Relaxed structures from a DFT study of P substituting for Al at the metastable form of the coincidence interface of RuAl(110) with O-terminated α-quartz SiO2(0001)

They can include metastable forms and reference structures, such as a clean host or a free molecule. Learned potentials proposed many of the starting structures, and made any amorphous part.

A periodic cell (Al63PRu64), relaxed in r2SCAN:
128
Lattice="11.9321 0 0 0 11.9321 0 0 0 11.9321" pbc="T T T"
Ru 5.961 5.962 0.003
Ru 8.952 5.963 0.002
Ru 5.961 8.953 0.003
Ru 8.952 8.952 0.002
Ru 0.058 0.06 0.061
Ru 2.922 0.06 0.06
Ru 0.059 2.923 0.06
Ru 2.923 2.923 0.06
P 1.49 1.491 1.492
Al 4.557 1.491 1.493
Al 7.457 1.491 1.492
Al 10.356 1.492 1.492
Al 4.461 4.462 1.492
Al 7.456 4.473 1.492
Al 10.453 4.461 1.492
Al 1.49 4.557 1.492
Al 1.49 7.457 1.492
Al 4.472 7.457 1.492
Al 7.457 7.457 1.492
Al 10.441 7.458 1.492
Al 1.491 10.358 1.492
Al 7.457 10.441 1.492
Al 4.461 10.454 1.492
Al 10.452 10.453 1.492
Ru 0.058 0.059 2.924
Ru 2.922 0.06 2.924
Ru 0.059 2.922 2.924
Ru 2.923 2.923 2.924
Ru 5.962 2.989 2.99
Ru 8.951 2.989 2.989
Ru 2.988 5.963 2.99
Ru 5.962 5.962 2.982
Ru 8.952 5.962 2.981
Ru 11.925 5.964 2.99
Ru 2.989 8.951 2.99
Ru 5.961 8.952 2.982
Ru 8.952 8.952 2.982
Ru 11.925 8.952 2.99
Ru 5.963 11.925 2.99
Ru 8.951 11.925 2.99
Al 4.461 1.491 4.463
Al 7.457 1.491 4.474
Al 10.452 1.491 4.463
Al 1.49 4.462 4.463
Al 4.461 4.462 4.464
Al 7.457 4.478 4.479
Al 10.452 4.462 4.463
Al 1.491 7.457 4.474
Al 4.477 7.457 4.48
Al 7.457 7.457 4.47
Al 10.435 7.457 4.479
Al 7.457 10.437 4.479
Al 1.491 10.453 4.463
Al 4.461 10.453 4.463
Al 10.451 10.453 4.464
Al 1.49 1.491 4.559
Ru 5.962 0.002 5.963
Ru 8.952 0.002 5.964
Ru 2.988 2.989 5.964
Ru 5.962 2.981 5.963
Ru 8.952 2.981 5.963
Ru 11.924 2.989 5.964
Ru 0.001 5.962 5.964
Ru 2.98 5.962 5.964
Ru 5.965 5.964 5.966
Ru 8.95 5.964 5.966
Ru 0.001 8.952 5.963
Ru 2.98 8.953 5.963
Ru 5.964 8.95 5.965
Ru 8.949 8.95 5.966
Ru 2.988 11.926 5.964
Ru 11.924 11.925 5.964
Al 1.49 1.491 7.458
Al 4.472 1.491 7.458
Al 7.457 1.491 7.458
Al 10.441 1.491 7.459
Al 1.491 4.473 7.458
Al 4.477 4.478 7.458
Al 7.457 4.468 7.459
Al 10.436 4.478 7.459
Al 1.491 7.457 7.458
Al 4.468 7.457 7.458
Al 7.457 7.457 7.458
Al 10.445 7.457 7.459
Al 1.49 10.442 7.458
Al 4.478 10.437 7.458
Al 7.456 10.447 7.458
Al 10.436 10.437 7.459
Ru 5.961 0.002 8.953
Ru 8.951 0.002 8.954
Ru 2.989 2.989 8.953
Ru 5.961 2.981 8.953
Ru 8.951 2.981 8.954
Ru 11.925 2.989 8.952
Ru 0.001 5.962 8.954
Ru 2.98 5.963 8.953
Ru 5.964 5.965 8.95
Ru 8.949 5.965 8.951
Ru 0.002 8.953 8.953
Ru 2.981 8.952 8.953
Ru 5.963 8.95 8.95
Ru 8.949 8.95 8.951
Ru 2.989 11.925 8.952
Ru 11.925 11.926 8.953
Al 1.491 1.491 10.358
Al 7.456 1.491 10.443
Al 7.456 4.478 10.437
Al 1.49 7.458 10.442
Al 4.478 7.457 10.437
Al 7.456 7.457 10.447
Al 10.436 7.458 10.437
Al 7.456 10.437 10.437
Al 4.461 1.491 10.454
Al 10.452 1.491 10.453
Al 1.491 4.461 10.454
Al 4.462 4.462 10.453
Al 10.452 4.462 10.453
Al 1.491 10.453 10.454
Al 4.462 10.453 10.453
Al 10.452 10.452 10.453
Ru 5.962 2.989 11.927
Ru 8.95 2.989 11.926
Ru 2.988 5.963 11.926
Ru 11.924 5.963 11.926
Ru 2.989 8.951 11.927
Ru 11.925 8.951 11.927
Ru 5.963 11.925 11.927
Ru 8.951 11.925 11.926

A periodic cell (Al65O72PRu66Si30), relaxed in r2SCAN with the first 38 atoms held:
234
Lattice="0 8.4365 0 -14.9137 0 0 -0.3775 -0.368 24.6038" pbc="T T T"
Si -12.149 1.539 21.187
Si -7.109 1.477 21.15
Si -4.589 5.694 21.161
Si -9.642 5.775 21.164
Si -2.191 1.655 21.312
Si -14.53 5.957 21.252
O -5.841 2.028 22.003
O -3.254 6.054 22.018
O -13.243 0.809 22.143
O -10.845 1.827 22.109
O -10.687 4.999 22.146
O -5.65 5.104 22.238
O -13.221 6.101 22.187
O -8.434 6.204 22.179
O -8.008 0.705 22.294
O -0.905 1.721 22.322
O -3.345 1.263 22.426
O -0.666 5.483 22.448
Al -5.066 1.272 23.49
Al -14.29 1.354 23.508
Al -2.251 5.518 23.451
Ru -9.938 3.483 23.61
Ru -6.444 3.463 23.625
Al -11.145 5.762 23.739
Ru -9.379 7.643 23.668
Ru -12.75 7.711 23.694
Ru -3.587 7.673 23.72
Al -10.987 1.09 23.755
Al -8.199 1.656 23.828
Ru -0.695 3.489 23.822
Al -8.128 5.328 23.751
Al -14.022 5.457 23.793
Ru -6.732 7.784 23.785
Al -2.129 1.328 23.922
Ru -3.637 3.45 23.909
Al -5.231 5.747 23.873
Ru -0.716 7.587 23.914
Ru -12.616 3.34 23.998
Ru -6.24 1.72 1.112
Ru -12.244 1.821 1.062
Ru -3.239 5.913 1.115
Ru -9.241 5.962 1.143
Ru -0.338 6.013 1.148
Ru -9.259 1.732 1.191
Ru -0.242 1.707 1.207
Ru -3.334 1.764 1.193
Al -7.762 3.847 1.175
Ru -12.215 5.932 1.184
Ru -6.298 5.97 1.186
Al -10.736 8.055 1.167
Al -4.754 8.06 1.206
Al -1.737 3.823 1.3
Al -13.811 3.898 1.333
Al -10.634 3.88 1.321
Al -4.844 3.869 1.26
Al -13.649 8.068 1.268
Al -7.779 8.072 1.267
Al -1.856 8.11 1.286
Al -13.681 1.738 3.331
Al -7.732 1.724 3.303
Al -1.79 1.732 3.308
Al -10.76 1.751 3.308
Al -4.809 1.751 3.316
Ru -3.281 3.839 3.323
Ru -6.294 3.861 3.315
Al -4.744 5.95 3.264
Al -13.724 5.966 3.31
Al -10.712 5.954 3.304
Al -7.795 5.978 3.304
Al -1.799 5.963 3.297
Ru -12.206 8.065 3.317
Ru -9.266 8.084 3.322
Ru -6.254 8.061 3.324
Ru -3.302 8.073 3.322
Ru -0.288 8.07 3.327
Ru -9.219 3.835 3.354
Ru -0.3 3.844 3.383
Ru -12.224 3.857 3.353
Ru -9.26 1.749 5.449
Ru -3.292 1.738 5.419
Ru -0.285 1.743 5.425
Al -4.762 3.852 5.397
Ru -12.212 5.961 5.423
Ru -6.253 5.968 5.377
Ru -3.265 5.963 5.4
Ru -0.32 5.95 5.404
Al -13.72 8.061 5.438
Al -10.736 8.07 5.445
Al -7.763 8.076 5.43
Al -4.765 8.076 5.435
Al -1.79 8.076 5.419
Ru -12.223 1.734 5.461
Ru -6.256 1.744 5.453
Al -10.76 3.85 5.468
Al -7.746 3.849 5.455
Al -1.807 3.84 5.465
Al -13.683 3.851 5.483
Ru -9.256 5.955 5.452
Al -7.679 5.911 7.429
Al -13.772 5.966 7.428
Al -4.758 5.973 7.403
Al -7.744 1.787 7.488
Al -1.803 1.754 7.471
Ru -3.314 3.848 7.545
Ru -3.26 8.066 7.538
Ru -0.336 8.062 7.542
Al -13.731 1.736 7.558
Al -10.762 1.742 7.56
Al -4.743 1.726 7.585
Ru -9.222 3.849 7.607
Ru -6.223 3.829 7.563
Ru -0.281 3.842 7.553
Al -10.724 5.962 7.564
Al -1.793 5.951 7.572
Ru -12.234 8.04 7.568
Ru -9.223 8.048 7.621
Ru -6.283 8.07 7.611
Ru -12.209 3.886 7.676
P -7.776 8.246 9.365
Al -1.797 3.978 9.49
Al -13.786 8.13 9.53
Al -4.605 8.214 9.618
Ru -9.249 1.661 9.674
Al -13.833 3.715 9.713
Al -4.811 3.743 9.688
Ru -7.696 4.049 9.667
Ru -12.472 5.889 9.684
Ru -3.443 5.938 9.673
Ru -5.993 6.041 9.679
Ru -8.994 6.109 9.695
Al -1.801 7.943 9.665
Al -10.953 8.055 9.698
Ru -12.258 1.743 9.797
Ru -6.319 1.699 9.754
Ru -0.455 1.721 9.774
Ru -3.128 1.783 9.802
Al -10.501 3.899 9.771
Ru -0.2 5.939 9.828
Ru -10.791 6.023 11.374
Ru -6.743 8.053 11.361
Ru -9.155 8.071 11.511
Al -7.784 2.596 11.646
Ru -12.091 3.702 11.654
Al -1.914 5.737 11.688
Al -13.88 1.297 11.834
Al -4.68 1.633 11.772
Ru -10.709 1.824 11.806
Al -1.301 2.715 11.843
Al -7.042 5.537 11.884
Al -13.5 6.391 12.121
O -5.093 0.139 12.698
O -2.181 4.092 12.691
O -14.378 8.122 12.766
O -7.235 4.094 12.884
O -8.94 2.439 13.044
O -13.481 4.762 12.974
O -10.247 0.29 13.08
O -14.786 2.479 13.079
O -4.427 2.744 13.079
O -11.984 6.789 13.052
O -1.745 6.776 13.065
O -6.746 6.701 13.226
Si -3.38 3.688 13.798
Si -0.748 7.771 13.794
Si -5.892 7.882 13.943
Si -13.958 3.6 13.994
Si -8.329 3.585 14.003
Si -11.181 7.794 14.018
O -1.596 0.606 14.357
O -4.114 4.979 14.411
O -9.406 4.669 14.506
O -6.881 0.53 14.623
O -12.23 0.3 14.803
O -12.787 2.855 14.854
O -2.607 2.934 15
O -14.906 4.387 15.039
O -14.954 7.064 15.07
O -10.209 7.067 15.089
O -4.914 7.338 15.104
O -7.516 3.025 15.27
Si -2.012 1.569 15.6
Si -12.21 1.611 15.739
Si -9.577 5.732 15.727
Si -4.429 5.913 15.69
Si -7.036 1.588 15.829
Si -14.59 5.732 15.887
O -10.697 1.86 16.273
O -13.03 5.819 16.291
O -0.684 1.917 16.439
O -8.124 5.976 16.383
O -3.066 6.13 16.524
O -3.104 0.939 16.617
O -5.619 1.795 16.563
O -5.583 5.292 16.651
O -8.184 1.074 16.833
O -10.574 5.178 16.878
O -13.143 1.305 17.023
O -0.55 5.629 17.227
Si -9.645 1.403 17.436
Si -6.989 5.496 17.44
Si -4.434 1.228 17.495
Si -12.028 5.487 17.517
Si -14.623 1.47 17.636
Si -2.079 5.677 17.711
O -4.88 -0.158 18.18
O -10.097 0.029 18.151
O -7.41 4.117 18.182
O -2.479 4.211 18.231
O -15.166 0.088 18.271
O -12.554 4.182 18.309
O -9.549 2.611 18.504
O -6.865 6.646 18.568
O -11.993 6.726 18.555
O -4.175 2.303 18.679
O -14.596 2.592 18.798
O -2.124 6.743 18.924
Si -8.493 3.569 19.267
Si -5.914 7.724 19.293
Si -11.048 7.819 19.283
Si -3.414 3.543 19.355
Si -13.557 3.642 19.454
Si -1.128 7.886 19.466
O -6.783 0.488 19.916
O -11.922 0.576 19.912
O -4.428 4.644 19.937
O -9.248 4.828 19.92
O -14.415 4.847 20.099
O -2.064 0.555 20.163
O -7.819 2.754 20.473
O -10.225 7.123 20.48
O -5.103 7.071 20.509
O -12.723 2.945 20.635
O -2.502 3.061 20.608
O -15.034 7.325 20.59

A periodic cell (Al65O72PRu66Si30), relaxed in r2SCAN with the first 38 atoms held:
234
Lattice="0 8.4365 0 -14.9137 0 0 -0.3775 -0.368 24.6038" pbc="T T T"
Si -12.149 1.539 21.187
Si -7.109 1.477 21.15
Si -4.589 5.694 21.161
Si -9.642 5.775 21.164
Si -2.191 1.655 21.312
Si -14.53 5.957 21.252
O -5.841 2.028 22.003
O -3.254 6.054 22.018
O -13.243 0.809 22.143
O -10.845 1.827 22.109
O -10.687 4.999 22.146
O -5.65 5.104 22.238
O -13.221 6.101 22.187
O -8.434 6.204 22.179
O -8.008 0.705 22.294
O -0.905 1.721 22.322
O -3.345 1.263 22.426
O -0.666 5.483 22.448
Al -5.066 1.272 23.49
Al -14.29 1.354 23.508
Al -2.251 5.518 23.451
Ru -9.938 3.483 23.61
Ru -6.444 3.463 23.625
Al -11.145 5.762 23.739
Ru -9.379 7.643 23.668
Ru -12.75 7.711 23.694
Ru -3.587 7.673 23.72
Al -10.987 1.09 23.755
Al -8.199 1.656 23.828
Ru -0.695 3.489 23.822
Al -8.128 5.328 23.751
Al -14.022 5.457 23.793
Ru -6.732 7.784 23.785
Al -2.129 1.328 23.922
Ru -3.637 3.45 23.909
Al -5.231 5.747 23.873
Ru -0.716 7.587 23.914
Ru -12.616 3.34 23.998
Ru -6.239 1.721 1.112
Ru -12.246 1.821 1.061
Ru -3.238 5.912 1.117
Ru -9.243 5.962 1.143
Ru -0.342 6.011 1.149
Ru -9.26 1.732 1.189
Ru -0.244 1.707 1.207
Ru -3.335 1.764 1.193
Al -7.762 3.846 1.171
Ru -12.216 5.929 1.183
Ru -6.298 5.969 1.186
Al -10.74 8.055 1.159
Al -4.752 8.058 1.205
Al -1.741 3.821 1.302
Al -13.815 3.897 1.332
Al -10.635 3.879 1.319
Al -4.843 3.87 1.262
Al -13.652 8.066 1.262
Al -7.777 8.072 1.263
Al -1.857 8.109 1.285
Al -13.688 1.736 3.33
Al -10.763 1.749 3.309
Al -7.734 1.721 3.295
Al -1.792 1.731 3.307
Al -4.806 1.752 3.322
Ru -9.218 3.832 3.349
Ru -3.283 3.84 3.33
Ru -12.229 3.855 3.347
Ru -6.297 3.862 3.314
Al -10.715 5.949 3.306
Al -4.745 5.95 3.274
Al -13.734 5.963 3.31
Al -7.793 5.98 3.3
Al -1.797 5.963 3.306
Ru -12.211 8.061 3.307
Ru -9.273 8.08 3.307
Ru -6.251 8.062 3.318
Ru -3.301 8.072 3.321
Ru -0.287 8.068 3.322
Ru -0.305 3.842 3.383
Ru -3.282 1.738 5.428
Ru -0.294 1.74 5.43
Ru -9.254 1.756 5.442
Ru -6.269 1.752 5.447
Al -4.767 3.851 5.404
Ru -9.251 5.94 5.443
Ru -0.317 5.948 5.425
Ru -12.228 5.952 5.418
Ru -6.264 5.964 5.383
Ru -3.26 5.965 5.414
Al -13.722 8.057 5.432
Al -10.75 8.064 5.415
Al -7.77 8.074 5.396
Al -4.755 8.076 5.421
Al -1.784 8.073 5.407
Ru -12.235 1.73 5.452
Al -13.699 3.845 5.478
Al -10.765 3.843 5.455
Al -1.809 3.841 5.475
Al -7.745 3.851 5.465
Al -4.762 5.937 7.397
Al -7.735 1.734 7.53
Al -4.754 1.782 7.536
Al -1.805 1.751 7.5
Al -10.75 5.943 7.526
Al -13.754 5.95 7.477
Al -7.693 5.981 7.478
Ru -9.288 8.053 7.504
Ru -6.184 8.094 7.532
Ru -0.335 8.056 7.532
Al -13.745 1.731 7.563
Al -10.767 1.739 7.553
Ru -12.225 3.849 7.638
Ru -9.22 3.843 7.601
Ru -0.295 3.841 7.562
Ru -6.246 3.856 7.592
Ru -3.323 3.856 7.567
Al -1.796 5.952 7.596
Ru -12.244 8.046 7.555
Ru -3.27 8.07 7.583
Al -7.811 8.068 9.359
P -4.704 8.177 9.411
Al -1.836 3.947 9.504
Al -13.762 8.077 9.532
Ru -6.072 6.118 9.65
Ru -9.267 1.703 9.679
Al -13.793 3.75 9.702
Al -10.594 3.81 9.717
Al -4.83 3.808 9.722
Ru -7.729 3.961 9.661
Ru -12.33 5.892 9.715
Ru -9.164 5.96 9.702
Ru -3.441 6.056 9.691
Al -10.867 8.044 9.655
Al -1.718 7.965 9.677
Ru -6.242 1.626 9.789
Ru -3.245 1.642 9.775
Ru -12.276 1.713 9.801
Ru -0.446 1.734 9.781
Ru -0.206 5.924 9.824
Ru -10.73 5.874 11.532
Ru -9.194 8.009 11.601
Ru -6.915 8.22 11.561
Al -7.802 2.462 11.659
Ru -12.075 3.712 11.701
Al -1.895 5.733 11.692
Al -13.887 1.273 11.842
Al -4.676 1.602 11.827
Ru -10.748 1.762 11.8
Al -1.286 2.703 11.842
Al -7.073 5.607 11.863
Al -13.5 6.364 12.093
O -2.178 4.082 12.678
O -4.999 0.126 12.762
O -7.307 4.12 12.796
O -14.381 8.113 12.769
O -13.512 4.736 12.965
O -10.303 0.289 13.125
O -8.964 2.415 13.063
O -14.792 2.458 13.092
O -4.441 2.779 13.074
O -12.019 6.752 13.097
O -1.737 6.759 13.076
O -6.684 6.704 13.241
Si -3.375 3.693 13.797
Si -0.741 7.757 13.804
Si -13.973 3.584 14.004
Si -8.336 3.594 13.965
Si -5.835 7.883 13.976
Si -11.221 7.767 14.056
O -1.594 0.586 14.37
O -4.089 4.985 14.427
O -9.41 4.67 14.501
O -6.845 0.522 14.65
O -12.266 0.272 14.848
O -12.792 2.84 14.852
O -2.601 2.919 14.984
O -14.907 4.377 15.053
O -14.946 7.052 15.08
O -10.226 7.056 15.118
O -7.47 3.049 15.21
O -4.893 7.332 15.16
Si -2.013 1.56 15.603
Si -9.573 5.721 15.735
Si -4.411 5.901 15.718
Si -12.222 1.604 15.753
Si -7.02 1.618 15.816
Si -14.579 5.724 15.897
O -10.708 1.86 16.275
O -13.015 5.804 16.29
O -0.689 1.917 16.445
O -8.114 5.966 16.378
O -3.046 6.115 16.548
O -3.109 0.944 16.622
O -5.617 1.828 16.577
O -5.568 5.271 16.67
O -8.186 1.128 16.814
O -10.561 5.157 16.891
O -13.147 1.323 17.046
O -0.528 5.624 17.245
Si -9.647 1.415 17.433
Si -6.983 5.487 17.441
Si -4.438 1.237 17.5
Si -12.016 5.479 17.521
Si -14.633 1.475 17.647
Si -2.058 5.664 17.73
O -4.889 -0.152 18.178
O -10.08 0.034 18.15
O -7.415 4.109 18.18
O -2.46 4.197 18.243
O -15.17 0.088 18.275
O -12.554 4.181 18.317
O -9.562 2.614 18.512
O -11.978 6.728 18.547
O -6.864 6.64 18.568
O -4.17 2.299 18.693
O -14.609 2.596 18.81
O -2.111 6.729 18.943
Si -8.497 3.567 19.268
Si -5.917 7.723 19.292
Si -11.037 7.824 19.279
Si -3.41 3.542 19.362
Si -13.561 3.642 19.459
Si -1.125 7.885 19.475
O -6.788 0.484 19.918
O -11.915 0.578 19.91
O -4.423 4.646 19.936
O -9.246 4.83 19.921
O -14.418 4.85 20.099
O -2.066 0.555 20.164
O -7.819 2.753 20.473
O -10.221 7.124 20.48
O -5.103 7.071 20.508
O -12.728 2.944 20.64
O -2.502 3.065 20.62
O -15.027 7.332 20.599

A periodic cell (Al65O72PRu66Si30), relaxed in r2SCAN with the first 38 atoms held:
234
Lattice="0 8.4365 0 -14.9137 0 0 -0.3775 -0.368 24.6038" pbc="T T T"
Si -12.149 1.539 21.187
Si -7.109 1.477 21.15
Si -4.589 5.694 21.161
Si -9.642 5.775 21.164
Si -2.191 1.655 21.312
Si -14.53 5.957 21.252
O -5.841 2.028 22.003
O -3.254 6.054 22.018
O -13.243 0.809 22.143
O -10.845 1.827 22.109
O -10.687 4.999 22.146
O -5.65 5.104 22.238
O -13.221 6.101 22.187
O -8.434 6.204 22.179
O -8.008 0.705 22.294
O -0.905 1.721 22.322
O -3.345 1.263 22.426
O -0.666 5.483 22.448
Al -5.066 1.272 23.49
Al -14.29 1.354 23.508
Al -2.251 5.518 23.451
Ru -9.938 3.483 23.61
Ru -6.444 3.463 23.625
Al -11.145 5.762 23.739
Ru -9.379 7.643 23.668
Ru -12.75 7.711 23.694
Ru -3.587 7.673 23.72
Al -10.987 1.09 23.755
Al -8.199 1.656 23.828
Ru -0.695 3.489 23.822
Al -8.128 5.328 23.751
Al -14.022 5.457 23.793
Ru -6.732 7.784 23.785
Al -2.129 1.328 23.922
Ru -3.637 3.45 23.909
Al -5.231 5.747 23.873
Ru -0.716 7.587 23.914
Ru -12.616 3.34 23.998
Ru -6.24 1.716 1.112
Ru -12.248 1.817 1.059
Ru -3.237 5.909 1.118
Ru -9.244 5.958 1.143
Ru -9.26 1.728 1.188
Ru -0.245 1.702 1.208
Ru -3.335 1.759 1.193
Al -7.763 3.844 1.169
Ru -12.217 5.925 1.183
Ru -6.298 5.965 1.186
Ru -0.344 6.007 1.151
Al -10.742 8.052 1.16
Al -4.752 8.054 1.209
Al -1.742 3.816 1.304
Al -13.819 3.893 1.333
Al -10.636 3.874 1.317
Al -4.842 3.865 1.262
Al -13.657 8.061 1.268
Al -7.779 8.066 1.263
Al -1.855 8.105 1.287
Al -13.691 1.726 3.325
Al -10.766 1.741 3.304
Al -7.734 1.713 3.298
Al -4.806 1.741 3.314
Al -1.796 1.724 3.314
Ru -12.232 3.846 3.343
Ru -9.219 3.825 3.345
Ru -3.284 3.833 3.334
Ru -6.298 3.853 3.312
Al -10.723 5.941 3.307
Al -4.746 5.944 3.27
Al -13.737 5.955 3.309
Al -7.793 5.971 3.302
Al -1.798 5.953 3.319
Ru -12.211 8.052 3.31
Ru -9.274 8.072 3.309
Ru -6.256 8.053 3.317
Ru -3.296 8.062 3.324
Ru -0.295 8.059 3.335
Ru -0.31 3.834 3.386
Ru -12.238 1.716 5.445
Ru -9.257 1.742 5.436
Ru -6.257 1.745 5.446
Ru -3.302 1.733 5.431
Ru -0.29 1.731 5.432
Al -10.771 3.83 5.442
Al -4.77 3.845 5.404
Ru -12.237 5.938 5.426
Ru -9.259 5.929 5.438
Ru -6.259 5.947 5.381
Ru -3.277 5.944 5.423
Ru -0.309 5.931 5.436
Al -13.723 8.044 5.442
Al -10.755 8.05 5.425
Al -7.772 8.061 5.403
Al -4.75 8.059 5.415
Al -1.796 8.058 5.431
Al -13.705 3.832 5.473
Al -7.748 3.838 5.454
Al -1.809 3.83 5.481
Al -10.775 1.719 7.548
Al -7.736 1.721 7.52
Al -1.805 1.687 7.453
Al -13.755 5.923 7.507
Al -10.757 5.928 7.527
Al -7.705 5.963 7.461
Al -4.767 5.954 7.452
Al -1.796 5.973 7.539
Ru -9.294 8.041 7.519
Ru -6.21 8.083 7.474
Al -13.734 1.713 7.558
Al -4.748 1.74 7.608
Ru -12.239 3.826 7.619
Ru -9.232 3.825 7.579
Ru -6.248 3.833 7.567
Ru -3.296 3.829 7.605
Ru -0.333 3.814 7.633
Ru -12.252 8.028 7.568
Ru -0.326 8.037 7.558
Ru -3.264 8.062 7.572
Al -7.744 8.06 9.347
P -1.822 3.971 9.395
Ru -7.777 3.93 9.643
Ru -6.161 6.025 9.626
Al -13.787 8.03 9.556
Al -4.687 8.109 9.621
Ru -9.272 1.681 9.666
Ru -0.412 1.773 9.739
Al -13.696 3.753 9.719
Al -10.607 3.795 9.688
Al -4.948 3.829 9.744
Ru -12.305 5.894 9.734
Ru -3.321 5.852 9.672
Ru -9.174 5.965 9.702
Al -10.861 8.026 9.667
Al -1.798 7.989 9.669
Ru -12.272 1.679 9.815
Ru -6.267 1.691 9.794
Ru -3.109 1.927 9.799
Ru -0.295 5.808 9.83
Ru -6.829 8.213 11.542
Ru -10.683 5.858 11.561
Ru -9.136 8.016 11.577
Al -7.812 2.463 11.667
Ru -12.011 3.728 11.719
Al -1.889 5.776 11.745
Al -13.923 1.297 11.827
Al -4.634 1.646 11.798
Ru -10.728 1.741 11.783
Al -1.331 2.788 11.757
Al -6.964 5.607 11.893
Al -13.485 6.359 12.057
O -2.194 4.139 12.663
O -4.923 0.173 12.775
O -7.305 4.136 12.802
O -14.391 8.15 12.759
O -13.484 4.745 12.948
O -14.825 2.505 13.034
O -10.269 0.274 13.104
O -8.949 2.418 13.081
O -4.457 2.83 13.056
O -12.011 6.769 13.072
O -1.747 6.808 13.116
O -6.603 6.723 13.252
Si -3.385 3.732 13.786
Si -0.725 7.798 13.82
Si -13.994 3.602 13.972
Si -8.33 3.609 13.972
Si -11.209 7.775 14.036
Si -5.779 7.929 13.975
O -1.566 0.626 14.397
O -4.093 5.027 14.419
O -9.412 4.68 14.499
O -6.81 0.562 14.626
O -12.253 0.287 14.817
O -12.831 2.837 14.827
O -2.609 2.954 14.969
O -14.923 4.411 15.014
O -14.917 7.084 15.085
O -10.232 7.061 15.114
O -7.464 3.075 15.222
O -4.864 7.378 15.182
Si -2.021 1.604 15.608
Si -12.241 1.612 15.732
Si -9.575 5.73 15.735
Si -4.405 5.931 15.721
Si -7.025 1.633 15.81
Si -14.575 5.737 15.885
O -10.737 1.882 16.275
O -13.012 5.79 16.282
O -8.116 5.977 16.376
O -0.717 1.975 16.476
O -3.126 0.977 16.61
O -5.644 1.836 16.609
O -3.039 6.118 16.552
O -5.568 5.297 16.662
O -8.216 1.12 16.767
O -10.558 5.165 16.893
O -13.175 1.316 17.016
O -0.523 5.623 17.233
Si -9.661 1.423 17.415
Si -6.982 5.5 17.437
Si -4.446 1.246 17.507
Si -12.016 5.479 17.52
Si -14.646 1.486 17.646
Si -2.049 5.662 17.729
O -10.09 0.043 18.141
O -4.877 -0.15 18.184
O -7.409 4.122 18.179
O -2.454 4.195 18.243
O -15.185 0.095 18.265
O -12.547 4.182 18.321
O -9.55 2.619 18.495
O -11.984 6.733 18.54
O -6.864 6.652 18.564
O -4.171 2.302 18.703
O -14.594 2.589 18.824
O -2.102 6.722 18.946
Si -8.492 3.57 19.263
Si -5.912 7.726 19.292
Si -11.039 7.826 19.273
Si -3.405 3.545 19.364
Si -13.553 3.644 19.465
Si -1.124 7.886 19.473
O -6.785 0.488 19.917
O -11.916 0.581 19.909
O -4.419 4.65 19.934
O -9.246 4.827 19.922
O -14.416 4.85 20.099
O -2.067 0.552 20.166
O -7.819 2.752 20.469
O -10.221 7.122 20.471
O -5.105 7.071 20.51
O -12.72 2.951 20.648
O -2.497 3.067 20.622
O -15.021 7.333 20.594
